Relaxed structures from a DFT study of these cases:
- MoOCl4 adsorbed on a full inhibitor layer of acetylacetone (enol) (bound by Hacac → C5H7O2* + ½ H2; 3.3 per nm²) on bare Mo(110)
- the reaction MoOCl4 → MoCl4* + O* at a full inhibitor layer of acetylacetone (enol) (bound by Hacac → C5H7O2* + ½ H2; 3.3 per nm²) on bare Mo(110)
- the reaction MoOCl4 → MoOCl3* + Cl* at a full inhibitor layer of acetylacetone (enol) (bound by Hacac → C5H7O2* + ½ H2; 3.3 per nm²) on bare Mo(110)
- MoOCl4 adsorbed on a full inhibitor layer of acetylacetone (enol) (bound by Hacac → C5H7O2* + ½ H2; 3.3 per nm²), less one molecule per cell, on bare Mo(110)

They can include metastable forms and reference structures, such as a clean host or a free molecule. Learned potentials proposed many of the starting structures, and made any amorphous part.

A slab (C25Cl4H35Mo89O11), relaxed in r2SCAN+rVV10 with the first 44 atoms held:
164
Lattice="12.9631 0 0 -6.1003 11.8623 0 0 0 27.5" pbc="T T F"
Mo 6.482 0 6
Mo 9.15 0.539 6
Mo 11.819 1.078 6
Mo 1.525 1.618 6
Mo 4.194 2.157 6
Mo 6.863 2.696 6
Mo 9.532 3.235 6
Mo -0.762 3.774 6
Mo 1.906 4.314 6
Mo 4.575 4.853 6
Mo 7.244 5.392 6
Mo -3.05 5.931 6
Mo -0.381 6.47 6
Mo 2.288 7.01 6
Mo 4.957 7.549 6
Mo 7.625 8.088 6
Mo -2.669 8.627 6
Mo 0 9.166 6
Mo 2.669 9.706 6
Mo 5.338 10.245 6
Mo -4.957 10.784 6
Mo -2.288 11.323 6
Mo 0 0 8.223
Mo 2.669 0.539 8.223
Mo 5.338 1.078 8.223
Mo 8.007 1.618 8.223
Mo 10.676 2.157 8.223
Mo 0.381 2.696 8.223
Mo 3.05 3.235 8.223
Mo 5.719 3.774 8.223
Mo 8.388 4.314 8.223
Mo -1.906 4.853 8.223
Mo 0.763 5.392 8.223
Mo 3.431 5.931 8.223
Mo 6.1 6.47 8.223
Mo 8.769 7.01 8.223
Mo -1.525 7.549 8.223
Mo 1.144 8.088 8.223
Mo 3.813 8.627 8.223
Mo 6.482 9.166 8.223
Mo -3.813 9.706 8.223
Mo -1.144 10.245 8.223
Mo 1.525 10.784 8.223
Mo 4.194 11.323 8.223
Mo 9.148 0.516 10.407
Mo 11.808 1.065 10.421
Mo 6.867 2.68 10.418
Mo 9.523 3.273 10.444
Mo -0.75 3.77 10.436
Mo 1.896 4.329 10.378
Mo 7.263 5.395 10.435
Mo 7.648 8.074 10.396
Mo -2.689 8.655 10.409
Mo 1.543 1.602 10.466
Mo 4.204 2.14 10.506
Mo 4.588 4.853 10.501
Mo -3.033 5.949 10.481
Mo -0.377 6.49 10.485
Mo 2.284 7.028 10.512
Mo 4.966 7.547 10.457
Mo -0.007 9.175 10.491
Mo 2.673 9.695 10.523
Mo 5.357 10.232 10.459
Mo -4.954 10.797 10.509
Mo -2.29 11.319 10.45
Mo 0.386 11.848 10.467
Mo 12.874 0.1 12.608
Mo 5.252 1.104 12.614
Mo 8.044 1.616 12.609
Mo 10.686 2.139 12.551
Mo 0.398 2.79 12.57
Mo 2.904 3.246 12.647
Mo 8.388 4.29 12.632
Mo 3.514 5.832 12.599
Mo 8.826 6.937 12.611
Mo -1.582 7.696 12.622
Mo 6.489 9.064 12.592
Mo -3.825 9.778 12.65
Mo 1.491 10.839 12.621
Mo 5.915 3.777 12.705
Mo 0.766 5.435 12.655
Mo 6.17 6.51 12.66
Mo 3.825 8.67 12.677
Mo -1.153 10.283 12.651
Mo 4.173 11.311 12.675
Mo 2.585 0.55 12.79
Mo -1.683 4.849 12.768
Mo 1.142 8.054 12.756
O 8.753 0.072 14.132
O -1.396 3.187 14.148
O 9.68 5.498 14.076
O 5.196 2.487 14.204
O 4.814 6.46 14.211
O 5.647 11.218 14.21
O 1.208 0.367 14.33
O 0.826 6.528 14.345
O 0.353 10.014 14.282
O 2.608 8.457 14.425
C 7.605 9.813 14.415
C 9.276 2.423 14.5
C 3.772 4.358 14.477
C 5.107 5.085 14.486
C 3.905 2.9 14.61
C -0.456 5.932 14.613
C -2.893 6.765 14.597
C 6.099 9.953 14.574
C 8.342 1.307 14.697
C 10.715 2.204 14.688
C -1.462 7.024 14.678
C -4.468 10.971 14.717
H 8.862 3.359 14.903
H 7.915 8.97 15.022
H 3.034 4.785 15.166
H -1.219 7.791 15.419
H 6.547 0.636 15.645
H 8.168 7.096 15.598
C 0.351 9.873 15.587
H 6.811 5.552 15.727
C 2.36 8.421 15.704
H -1.351 11.124 15.652
H 12.301 1.274 15.776
H 0.364 4.273 15.76
C 5.895 4.962 15.768
C 9.242 7.174 15.779
H 3.808 1.22 15.882
C 7.448 1.201 15.877
C 11.25 1.534 15.904
C 3.491 2.259 15.898
C -0.345 5.096 15.873
C 5.548 9.521 15.899
H 4.464 9.638 15.913
H 2.412 2.297 16.05
H 6.172 3.929 15.961
H 10.685 0.632 16.131
H 4.064 7.198 16.12
H -3.476 8.192 16.068
H 5.806 8.485 16.117
H 7.151 2.192 16.212
H -1.314 4.684 16.155
C -4.025 10.982 16.159
C 1.319 9.158 16.265
C -0.836 10.414 16.299
H -3.236 11.689 16.371
H -1.538 9.612 16.541
H -3.72 9.999 16.503
H 5.3 5.31 16.622
H 9.489 6.524 16.623
C 3.125 7.485 16.576
H 7.975 0.722 16.712
H 3.993 2.746 16.743
H -0.012 5.748 16.69
H 2.521 6.578 16.702
H 5.956 10.154 16.697
H 11.145 2.218 16.755
H -4.894 11.284 16.757
O 8.849 4.155 16.875
H -0.553 10.893 17.238
H 1.189 9.073 17.337
H 3.291 7.907 17.568
Mo 8.61 4.246 18.52
Cl 7.441 6.254 18.808
Cl 6.556 3.182 18.877
Cl -2.471 5.399 19.261
Cl 9.599 2.313 19.351

A slab (C25Cl4H35Mo89O11), relaxed in r2SCAN+rVV10 with the first 44 atoms held:
164
Lattice="12.9631 0 0 -6.1003 11.8623 0 0 0 27.5" pbc="T T F"
Mo 6.482 0 6
Mo 9.15 0.539 6
Mo 11.819 1.078 6
Mo 1.525 1.618 6
Mo 4.194 2.157 6
Mo 6.863 2.696 6
Mo 9.532 3.235 6
Mo -0.762 3.774 6
Mo 1.906 4.314 6
Mo 4.575 4.853 6
Mo 7.244 5.392 6
Mo -3.05 5.931 6
Mo -0.381 6.47 6
Mo 2.288 7.01 6
Mo 4.957 7.549 6
Mo 7.625 8.088 6
Mo -2.669 8.627 6
Mo 0 9.166 6
Mo 2.669 9.706 6
Mo 5.338 10.245 6
Mo -4.957 10.784 6
Mo -2.288 11.323 6
Mo 0 0 8.223
Mo 2.669 0.539 8.223
Mo 5.338 1.078 8.223
Mo 8.007 1.618 8.223
Mo 10.676 2.157 8.223
Mo 0.381 2.696 8.223
Mo 3.05 3.235 8.223
Mo 5.719 3.774 8.223
Mo 8.388 4.314 8.223
Mo -1.906 4.853 8.223
Mo 0.763 5.392 8.223
Mo 3.431 5.931 8.223
Mo 6.1 6.47 8.223
Mo 8.769 7.01 8.223
Mo -1.525 7.549 8.223
Mo 1.144 8.088 8.223
Mo 3.813 8.627 8.223
Mo 6.482 9.166 8.223
Mo -3.813 9.706 8.223
Mo -1.144 10.245 8.223
Mo 1.525 10.784 8.223
Mo 4.194 11.323 8.223
Mo 9.147 0.515 10.41
Mo 11.808 1.066 10.422
Mo 6.868 2.681 10.418
Mo 9.523 3.274 10.445
Mo -0.751 3.769 10.435
Mo 1.897 4.329 10.375
Mo 7.266 5.396 10.433
Mo 7.646 8.072 10.399
Mo -2.691 8.657 10.409
Mo 1.541 1.601 10.467
Mo 4.204 2.14 10.504
Mo 4.589 4.856 10.499
Mo -3.033 5.95 10.48
Mo -0.38 6.489 10.482
Mo 2.283 7.032 10.512
Mo 4.965 7.547 10.458
Mo -0.006 9.177 10.49
Mo 2.674 9.697 10.522
Mo 5.357 10.232 10.457
Mo -4.956 10.796 10.508
Mo -2.291 11.318 10.451
Mo 0.386 11.848 10.471
Mo 12.869 0.099 12.611
Mo 5.249 1.111 12.609
Mo 8.046 1.617 12.609
Mo 10.687 2.144 12.552
Mo 0.401 2.791 12.571
Mo 2.909 3.248 12.644
Mo 8.391 4.292 12.63
Mo 0.763 5.424 12.648
Mo 3.511 5.837 12.599
Mo 8.826 6.939 12.611
Mo -1.58 7.704 12.623
Mo 6.486 9.068 12.585
Mo 1.482 10.836 12.638
Mo 5.916 3.781 12.698
Mo 6.167 6.493 12.667
Mo 1.153 8.048 12.733
Mo 3.829 8.673 12.68
Mo -3.828 9.778 12.654
Mo -1.155 10.281 12.654
Mo 4.171 11.313 12.673
Mo 2.582 0.555 12.783
Mo -1.685 4.849 12.768
O 8.756 0.077 14.129
O 9.686 5.509 14.078
O 5.214 2.496 14.205
O -1.401 3.193 14.154
O 4.803 6.477 14.217
O 5.636 11.224 14.216
O 1.205 0.361 14.327
O 0.841 6.523 14.33
O 0.278 10.166 14.335
O 2.545 8.528 14.411
C 7.587 9.812 14.414
C 9.271 2.428 14.502
C 3.785 4.361 14.48
C 5.112 5.105 14.491
C 3.921 2.905 14.601
C -0.443 5.935 14.607
C -2.877 6.779 14.587
C 6.075 9.952 14.565
C 8.339 1.31 14.697
C 10.71 2.211 14.692
C -1.444 7.031 14.675
C -4.503 10.969 14.75
H 8.856 3.364 14.905
H 7.89 8.965 15.019
H 3.042 4.785 15.166
H -1.203 7.785 15.43
H 6.542 0.642 15.636
H 8.19 7.12 15.597
C 0.231 9.861 15.603
H -1.859 10.052 15.631
H 6.805 5.593 15.738
C 2.286 8.457 15.689
H 3.709 1.157 15.753
H 12.296 1.284 15.781
H 0.376 4.275 15.753
C 5.9 4.987 15.773
C -3.698 7.214 15.765
C 7.446 1.197 15.878
C 11.244 1.542 15.908
C 3.48 2.217 15.852
C -0.331 5.101 15.867
C 5.525 9.513 15.889
H 4.442 9.64 15.907
H 2.409 2.326 16.026
H 6.194 3.957 15.958
H -3.455 8.243 16.02
H 10.681 0.638 16.135
H 4 7.236 16.071
H 5.773 8.472 16.095
H 7.159 2.187 16.228
H -1.301 4.692 16.153
C -4.122 11.001 16.213
C 1.211 9.133 16.258
C -1.019 10.26 16.299
H -3.289 11.653 16.442
H -1.023 11.339 16.486
H 5.297 5.32 16.627
H 9.527 6.594 16.626
C 3.075 7.53 16.55
H -3.914 10.012 16.611
H 7.969 0.7 16.705
H 4.031 2.607 16.716
H 0.005 5.752 16.683
H 2.472 6.628 16.702
H 5.941 10.134 16.691
H 11.138 2.226 16.759
H -4.993 11.394 16.751
O 8.876 4.212 16.861
H -1.156 9.743 17.247
H 1.053 8.969 17.316
H 3.27 7.962 17.533
Mo 8.655 4.359 18.504
Cl 7.441 6.346 18.755
Cl 6.634 3.255 18.907
Cl -2.441 5.596 19.164
Cl 9.707 2.497 19.407

A slab (C25Cl4H35Mo89O11, net moment 1 μB), relaxed in r2SCAN+rVV10 with the first 44 atoms held:
164
Lattice="12.9631 0 0 -6.1003 11.8623 0 0 0 27.5" pbc="T T F"
Mo 6.482 0 6
Mo 9.15 0.539 6
Mo 11.819 1.078 6
Mo 1.525 1.618 6
Mo 4.194 2.157 6
Mo 6.863 2.696 6
Mo 9.532 3.235 6
Mo -0.762 3.774 6
Mo 1.906 4.314 6
Mo 4.575 4.853 6
Mo 7.244 5.392 6
Mo -3.05 5.931 6
Mo -0.381 6.47 6
Mo 2.288 7.01 6
Mo 4.957 7.549 6
Mo 7.625 8.088 6
Mo -2.669 8.627 6
Mo 0 9.166 6
Mo 2.669 9.706 6
Mo 5.338 10.245 6
Mo -4.957 10.784 6
Mo -2.288 11.323 6
Mo 0 0 8.223
Mo 2.669 0.539 8.223
Mo 5.338 1.078 8.223
Mo 8.007 1.618 8.223
Mo 10.676 2.157 8.223
Mo 0.381 2.696 8.223
Mo 3.05 3.235 8.223
Mo 5.719 3.774 8.223
Mo 8.388 4.314 8.223
Mo -1.906 4.853 8.223
Mo 0.763 5.392 8.223
Mo 3.431 5.931 8.223
Mo 6.1 6.47 8.223
Mo 8.769 7.01 8.223
Mo -1.525 7.549 8.223
Mo 1.144 8.088 8.223
Mo 3.813 8.627 8.223
Mo 6.482 9.166 8.223
Mo -3.813 9.706 8.223
Mo -1.144 10.245 8.223
Mo 1.525 10.784 8.223
Mo 4.194 11.323 8.223
Mo 9.148 0.516 10.406
Mo 11.808 1.065 10.421
Mo 6.867 2.681 10.419
Mo 9.523 3.273 10.445
Mo -0.751 3.77 10.436
Mo 1.896 4.328 10.378
Mo 7.264 5.396 10.435
Mo 7.647 8.074 10.397
Mo -2.69 8.656 10.408
Mo 1.543 1.602 10.466
Mo 4.204 2.139 10.506
Mo 4.588 4.853 10.501
Mo -3.034 5.949 10.481
Mo -0.377 6.489 10.484
Mo 2.284 7.029 10.512
Mo 4.966 7.547 10.458
Mo -0.007 9.175 10.491
Mo 2.673 9.695 10.524
Mo 5.357 10.232 10.459
Mo -4.955 10.797 10.509
Mo -2.29 11.319 10.451
Mo 0.385 11.848 10.467
Mo 10.685 2.139 12.549
Mo 12.872 0.1 12.609
Mo 5.251 1.105 12.614
Mo 8.045 1.613 12.608
Mo 0.397 2.79 12.57
Mo 2.904 3.246 12.647
Mo 8.39 4.288 12.635
Mo 3.514 5.832 12.598
Mo 8.826 6.937 12.61
Mo -1.581 7.698 12.621
Mo 6.489 9.063 12.592
Mo 1.488 10.839 12.623
Mo 5.917 3.778 12.703
Mo 0.767 5.434 12.654
Mo 6.17 6.507 12.662
Mo 3.825 8.671 12.68
Mo -3.824 9.777 12.65
Mo -1.154 10.284 12.653
Mo 4.171 11.311 12.676
Mo 2.584 0.55 12.79
Mo -1.682 4.849 12.767
Mo 1.141 8.054 12.754
O 8.752 0.073 14.13
O -1.396 3.186 14.147
O 9.681 5.503 14.074
O 5.192 2.494 14.199
O 4.808 6.469 14.207
O 5.645 11.215 14.209
O 1.205 0.367 14.329
O 0.83 6.528 14.342
O 0.347 10.032 14.288
O 2.6 8.466 14.424
C 7.604 9.813 14.415
C 9.276 2.424 14.494
C 3.77 4.364 14.475
C 5.104 5.094 14.485
C 3.904 2.907 14.613
C -0.45 5.931 14.613
C -2.886 6.764 14.599
C 6.098 9.952 14.575
C 8.342 1.309 14.696
C 10.714 2.206 14.689
C -1.457 7.022 14.676
C -4.473 10.973 14.722
H 8.864 3.361 14.898
H 7.915 8.97 15.022
H 3.032 4.791 15.165
H -1.214 7.788 15.418
H 6.545 0.645 15.647
H 8.175 7.1 15.598
C 0.344 9.881 15.592
H 6.803 5.569 15.727
C 2.353 8.427 15.704
H -1.369 11.117 15.661
H 12.3 1.279 15.78
H 0.369 4.271 15.759
C 5.892 4.973 15.765
C 9.248 7.191 15.773
H 3.807 1.225 15.88
C 7.448 1.207 15.877
C 11.247 1.536 15.904
C 3.495 2.266 15.901
C -0.339 5.095 15.872
C 5.549 9.519 15.9
H 4.465 9.634 15.915
H 6.177 3.942 15.956
H -3.475 8.217 16.038
H 10.683 0.633 16.131
H 2.417 2.309 16.059
H 4.056 7.202 16.117
H 5.809 8.483 16.119
H 7.156 2.199 16.215
H -1.309 4.685 16.158
C -4.035 10.988 16.165
C 1.313 9.163 16.267
C -0.842 10.417 16.31
H -3.247 11.698 16.377
H -3.729 10.007 16.515
H 5.295 5.313 16.62
H 9.503 6.565 16.632
C 3.119 7.491 16.575
H -1.533 9.611 16.569
H 7.975 0.728 16.712
H 4.005 2.748 16.743
H -0.006 5.746 16.689
H 2.512 6.587 16.703
H 5.956 10.152 16.698
H 11.137 2.218 16.756
O 8.83 4.202 16.793
H -4.905 11.292 16.759
H -0.554 10.908 17.241
H 1.182 9.075 17.339
H 3.287 7.913 17.566
Mo 8.622 4.308 18.445
Cl 6.578 3.214 18.85
Cl 7.43 6.314 18.752
Cl -2.444 5.505 19.124
Cl 9.655 2.397 19.3

A slab (C25Cl4H35Mo89O11), relaxed in r2SCAN+rVV10 with the first 44 atoms held:
164
Lattice="12.9631 0 0 -6.1003 11.8623 0 0 0 27.5" pbc="T T F"
Mo 6.482 0 6
Mo 9.15 0.539 6
Mo 11.819 1.078 6
Mo 1.525 1.618 6
Mo 4.194 2.157 6
Mo 6.863 2.696 6
Mo 9.532 3.235 6
Mo -0.762 3.774 6
Mo 1.906 4.314 6
Mo 4.575 4.853 6
Mo 7.244 5.392 6
Mo -3.05 5.931 6
Mo -0.381 6.47 6
Mo 2.288 7.01 6
Mo 4.957 7.549 6
Mo 7.625 8.088 6
Mo -2.669 8.627 6
Mo 0 9.166 6
Mo 2.669 9.706 6
Mo 5.338 10.245 6
Mo -4.957 10.784 6
Mo -2.288 11.323 6
Mo 0 0 8.223
Mo 2.669 0.539 8.223
Mo 5.338 1.078 8.223
Mo 8.007 1.618 8.223
Mo 10.676 2.157 8.223
Mo 0.381 2.696 8.223
Mo 3.05 3.235 8.223
Mo 5.719 3.774 8.223
Mo 8.388 4.314 8.223
Mo -1.906 4.853 8.223
Mo 0.763 5.392 8.223
Mo 3.431 5.931 8.223
Mo 6.1 6.47 8.223
Mo 8.769 7.01 8.223
Mo -1.525 7.549 8.223
Mo 1.144 8.088 8.223
Mo 3.813 8.627 8.223
Mo 6.482 9.166 8.223
Mo -3.813 9.706 8.223
Mo -1.144 10.245 8.223
Mo 1.525 10.784 8.223
Mo 4.194 11.323 8.223
Mo 9.151 0.518 10.418
Mo 11.793 1.066 10.413
Mo 6.871 2.676 10.408
Mo 9.531 3.273 10.449
Mo 1.904 4.327 10.426
Mo 7.271 5.4 10.427
Mo -3.028 5.943 10.449
Mo 7.641 8.079 10.371
Mo -2.69 8.651 10.401
Mo -2.281 11.312 10.433
Mo 1.553 1.609 10.467
Mo 4.213 2.144 10.513
Mo -0.747 3.787 10.453
Mo 4.571 4.851 10.515
Mo -0.371 6.484 10.476
Mo 4.959 7.543 10.461
Mo 0.004 9.176 10.472
Mo 2.665 9.689 10.522
Mo 5.352 10.239 10.457
Mo -4.957 10.797 10.496
Mo 0.381 11.854 10.47
Mo 2.268 6.998 10.552
Mo 0.35 2.662 12.473
Mo -1.56 7.694 12.524
Mo 12.876 0.109 12.631
Mo 5.248 1.103 12.621
Mo 8.039 1.616 12.603
Mo 10.662 2.174 12.587
Mo 8.387 4.305 12.595
Mo 6.195 6.547 12.631
Mo 8.794 6.961 12.622
Mo 6.482 9.091 12.583
Mo -3.831 9.764 12.633
Mo -1.131 10.291 12.636
Mo 1.496 10.833 12.616
Mo 5.92 3.772 12.671
Mo 3.575 5.848 12.667
Mo 3.812 8.664 12.655
Mo 4.181 11.314 12.684
Mo 2.618 0.498 12.758
Mo 2.971 3.291 12.763
Mo -1.758 4.903 12.793
Mo 0.766 5.424 12.817
Mo 1.101 8.037 12.798
O 8.752 0.042 14.132
O 9.567 5.549 14.073
O 5.448 2.431 14.235
O 5.656 11.241 14.229
O 1.252 0.376 14.326
O -1.626 3.328 14.25
O 5 6.394 14.276
O 0.403 9.882 14.267
O 0.613 6.657 14.436
O 2.656 8.325 14.413
C 7.614 9.825 14.405
Cl 1.257 3.531 14.536
C 5.353 5.029 14.515
C 9.149 2.405 14.567
C 4.046 4.292 14.561
C -3.137 6.851 14.626
C -1.707 7.209 14.61
C 6.121 9.975 14.581
C 8.273 1.246 14.705
C 10.591 2.295 14.749
C 4.176 2.835 14.66
C -0.698 6.114 14.667
C -4.416 10.967 14.661
H 8.677 3.324 14.948
H 7.931 8.977 15.002
H 3.35 4.728 15.285
H -1.485 8.026 15.302
H 6.47 0.525 15.594
H 7.173 5.339 15.645
C 0.427 9.767 15.583
H -1.369 10.886 15.632
H 12.247 1.373 15.743
H 7.968 7.118 15.736
C 2.435 8.317 15.697
C 6.19 4.89 15.766
C 7.38 1.046 15.876
H 4.158 1.107 15.864
C 11.194 1.592 15.915
C 3.791 2.13 15.927
C 9.047 7.089 15.892
C 5.564 9.53 15.899
H 4.477 9.629 15.902
H 6.329 3.836 16
C -0.756 5.417 16.014
H 10.669 0.662 16.127
H 2.723 2.12 16.127
H 4.156 7.127 16.116
H 5.83 8.495 16.108
C -3.885 10.911 16.068
H -0.057 4.601 16.151
H -1.759 5.028 16.189
H 7.098 2.005 16.306
H -3.61 8.029 16.348
C 1.401 9.064 16.258
H -3.394 9.963 16.263
C -0.737 10.327 16.321
H -3.21 11.723 16.301
H 7.908 0.466 16.643
H 5.682 5.364 16.616
H 9.269 6.293 16.614
C 3.202 7.383 16.56
H 2.611 6.462 16.651
H 5.956 10.167 16.703
H -4.738 11 16.75
H 11.119 2.247 16.792
H 4.281 2.613 16.781
H -0.545 6.17 16.784
H -1.333 9.531 16.774
H -0.414 10.979 17.135
H 1.28 8.99 17.332
H 3.329 7.78 17.568
Cl 2.061 4.419 18.286
Cl 0.872 1.318 18.39
O -1.085 3.836 18.731
Mo 0.359 3.324 19.386
Cl 0.724 3.227 21.627

A slab (C25Cl4H35Mo89O11), relaxed in r2SCAN+rVV10 with the first 44 atoms held:
164
Lattice="12.9631 0 0 -6.1003 11.8623 0 0 0 27.5" pbc="T T F"
Mo 6.482 0 6
Mo 9.15 0.539 6
Mo 11.819 1.078 6
Mo 1.525 1.618 6
Mo 4.194 2.157 6
Mo 6.863 2.696 6
Mo 9.532 3.235 6
Mo -0.762 3.774 6
Mo 1.906 4.314 6
Mo 4.575 4.853 6
Mo 7.244 5.392 6
Mo -3.05 5.931 6
Mo -0.381 6.47 6
Mo 2.288 7.01 6
Mo 4.957 7.549 6
Mo 7.625 8.088 6
Mo -2.669 8.627 6
Mo 0 9.166 6
Mo 2.669 9.706 6
Mo 5.338 10.245 6
Mo -4.957 10.784 6
Mo -2.288 11.323 6
Mo 0 0 8.223
Mo 2.669 0.539 8.223
Mo 5.338 1.078 8.223
Mo 8.007 1.618 8.223
Mo 10.676 2.157 8.223
Mo 0.381 2.696 8.223
Mo 3.05 3.235 8.223
Mo 5.719 3.774 8.223
Mo 8.388 4.314 8.223
Mo -1.906 4.853 8.223
Mo 0.763 5.392 8.223
Mo 3.431 5.931 8.223
Mo 6.1 6.47 8.223
Mo 8.769 7.01 8.223
Mo -1.525 7.549 8.223
Mo 1.144 8.088 8.223
Mo 3.813 8.627 8.223
Mo 6.482 9.166 8.223
Mo -3.813 9.706 8.223
Mo -1.144 10.245 8.223
Mo 1.525 10.784 8.223
Mo 4.194 11.323 8.223
Mo 9.149 0.518 10.419
Mo 11.791 1.067 10.412
Mo 6.875 2.681 10.407
Mo 9.533 3.275 10.45
Mo 1.905 4.325 10.417
Mo 7.273 5.402 10.42
Mo 7.642 8.081 10.378
Mo -2.692 8.657 10.405
Mo -2.282 11.311 10.431
Mo 1.551 1.606 10.46
Mo 4.214 2.144 10.507
Mo -0.749 3.788 10.45
Mo 4.576 4.856 10.507
Mo -3.027 5.949 10.458
Mo -0.381 6.487 10.485
Mo 2.266 7.002 10.548
Mo 4.963 7.544 10.46
Mo 0.003 9.171 10.485
Mo 2.669 9.69 10.526
Mo 5.351 10.236 10.46
Mo -4.96 10.795 10.495
Mo 0.381 11.85 10.474
Mo 0.355 2.656 12.459
Mo 12.864 0.103 12.626
Mo 5.249 1.12 12.604
Mo 8.039 1.616 12.599
Mo 10.663 2.185 12.595
Mo 8.398 4.315 12.595
Mo 6.186 6.541 12.643
Mo 8.801 6.959 12.606
Mo -1.576 7.713 12.565
Mo 6.488 9.095 12.587
Mo -3.834 9.776 12.648
Mo -1.136 10.29 12.647
Mo 1.48 10.831 12.638
Mo 2.616 0.499 12.746
Mo 5.926 3.79 12.656
Mo 3.572 5.849 12.655
Mo 3.807 8.661 12.667
Mo 4.177 11.332 12.679
Mo 2.982 3.296 12.751
Mo -1.738 4.885 12.801
Mo 0.775 5.398 12.806
Mo 1.145 8.007 12.765
O 8.744 0.055 14.129
O 9.604 5.574 14.083
O 5.484 2.448 14.214
O 5.639 11.244 14.233
O 1.23 0.399 14.304
O -1.643 3.333 14.283
O 4.965 6.418 14.278
O 0.278 10.136 14.341
O 0.69 6.621 14.426
O 2.543 8.509 14.409
C 7.606 9.849 14.415
Cl 1.269 3.5 14.526
C 5.346 5.06 14.516
C 9.125 2.416 14.563
C 4.206 2.836 14.631
C 4.058 4.289 14.564
C -3.042 6.878 14.592
C -1.607 7.194 14.635
C 6.097 9.972 14.571
C 8.252 1.254 14.703
C -0.619 6.084 14.674
C -4.476 11.011 14.731
C 10.565 2.3 14.759
H 8.652 3.337 14.942
H 7.926 9.006 15.016
H 3.354 4.707 15.288
H -1.383 7.979 15.36
H 6.439 0.545 15.59
H 4.056 1.003 15.641
C 0.241 9.843 15.613
H -1.814 10.31 15.621
H 7.143 5.447 15.66
H 8.048 7.195 15.667
C 2.297 8.441 15.691
H 12.203 1.364 15.765
C 3.805 2.047 15.833
C 6.185 4.941 15.768
C 9.126 7.192 15.832
C 7.357 1.051 15.874
C 11.147 1.577 15.923
C 5.541 9.515 15.886
H 4.457 9.633 15.896
H 6.379 3.892 15.983
C -0.671 5.404 16.035
H 4.011 7.215 16.046
H 10.615 0.647 16.112
H 2.749 2.122 16.075
H 5.788 8.47 16.075
H 0.023 4.584 16.184
H -1.679 5.026 16.214
H -3.536 8.16 16.228
C -4.092 11.052 16.193
H 7.089 2.007 16.318
C 1.231 9.125 16.265
C -0.994 10.25 16.338
H -3.304 11.756 16.428
C 3.08 7.491 16.527
H 7.878 0.453 16.632
H 5.645 5.368 16.623
H 9.352 6.439 16.597
H 2.477 6.582 16.638
H -3.819 10.072 16.575
H 4.379 2.383 16.704
H 5.948 10.129 16.699
H -4.983 11.39 16.736
H 11.062 2.218 16.809
H -0.456 6.173 16.788
H -0.878 11.239 16.794
H -1.25 9.555 17.139
H 1.077 8.96 17.324
H 3.258 7.883 17.529
O 0.746 2.085 17.775
Cl 2.848 4.368 18.309
Mo 1.707 2.518 19.068
Cl 3.557 1.155 19.199
Cl 0.844 3.041 21.106
